Relaxed point defects in Bi2FeAlO6 (Pc)

Each is one defect in a periodic cell, named by the atoms that it adds and removes. Nearby atoms may have rearranged, and its site needn't be the most stable one. Unless it was free, the lattice is the bulk crystal's, which may come from another functional.

One O vacancy (Al8Bi16Fe8O47), relaxed in r2SCAN:
79
Lattice="0.3363 0 10.4669 -9.2818 -5.2152 -0.0916 -0.5044 -10.4305 -15.7004" pbc="T T T"
O -5.288 -13.09 -14.593
O -0.773 -10.323 -14.469
O -7.488 -14.133 -13.428
Fe -9.357 -14.346 -13.15
O -5.287 -13.01 -11.965
O -0.826 -10.433 -11.772
O -7.47 -11.821 -10.712
O -3.064 -11.581 -10.693
Al -4.822 -11.715 -10.605
Bi -2.159 -9.19 -10.248
O -5.226 -13.084 -9.343
O -5.315 -10.469 -9.267
O -0.626 -7.904 -9.266
O -0.703 -10.471 -9.17
O -7.392 -14.288 -8.109
O -2.966 -9.315 -8.096
Al -4.722 -9.166 -7.983
Fe -9.258 -14.285 -7.942
Bi -6.588 -11.789 -7.813
Bi -2.073 -6.435 -7.603
O -5.043 -12.99 -6.76
O -5.238 -10.401 -6.662
O -5.131 -7.78 -6.746
O -0.613 -10.436 -6.593
O -0.63 -5.17 -6.593
O -0.49 -7.769 -6.542
O -2.901 -6.311 -5.503
O -7.143 -11.954 -5.377
Fe -9.026 -11.7 -5.42
Al -4.663 -11.681 -5.357
O -2.895 -11.398 -5.437
Al -4.653 -6.481 -5.378
Bi -6.571 -9.067 -5.155
Bi -2.058 -9.346 -5.048
O -5.044 -7.857 -4.125
O -5.151 -10.431 -4.036
O -0.471 -5.316 -3.961
O -2.801 -9.337 -2.881
O -7.243 -9.028 -2.869
O -2.773 -4.17 -2.856
Al -4.556 -9.169 -2.742
Fe -9.106 -9.11 -2.736
Bi -6.478 -11.801 -2.574
Bi -6.479 -6.533 -2.542
Bi -1.953 -6.415 -2.394
O -4.97 -7.804 -1.501
O -0.352 -7.722 -1.498
O -5.021 -5.235 -1.46
O -5.034 -10.415 -1.415
O -0.432 -2.562 -1.374
O -0.47 -5.184 -1.329
O -7.147 -6.658 -0.262
O -2.706 -6.378 -0.275
Fe -9.004 -11.78 -0.146
Fe -9.009 -6.546 -0.123
Al -4.47 -6.491 -0.141
Bi -6.395 -9.106 0.032
Bi -6.393 -3.812 0.081
Bi -1.804 -3.99 0.217
O -4.88 -7.88 1.109
O -4.944 -5.263 1.19
O -0.35 -2.617 1.243
O -0.317 -5.22 1.256
O -7.066 -9.007 2.352
O -2.614 -4.157 2.412
Fe -8.931 -9.068 2.48
Al -4.373 -3.964 2.481
Bi -6.294 -6.575 2.633
Bi -1.782 -1.223 2.891
O -4.917 -5.201 3.799
O -0.255 -2.563 3.861
O -6.982 -6.627 4.988
Fe -8.848 -6.573 5.111
Bi -6.231 -3.898 5.293
Bi -1.642 -4.049 5.407
O -4.804 -5.225 6.401
O -0.17 -2.684 6.476
Al -4.19 -3.968 7.722
Bi -1.536 -1.246 7.979
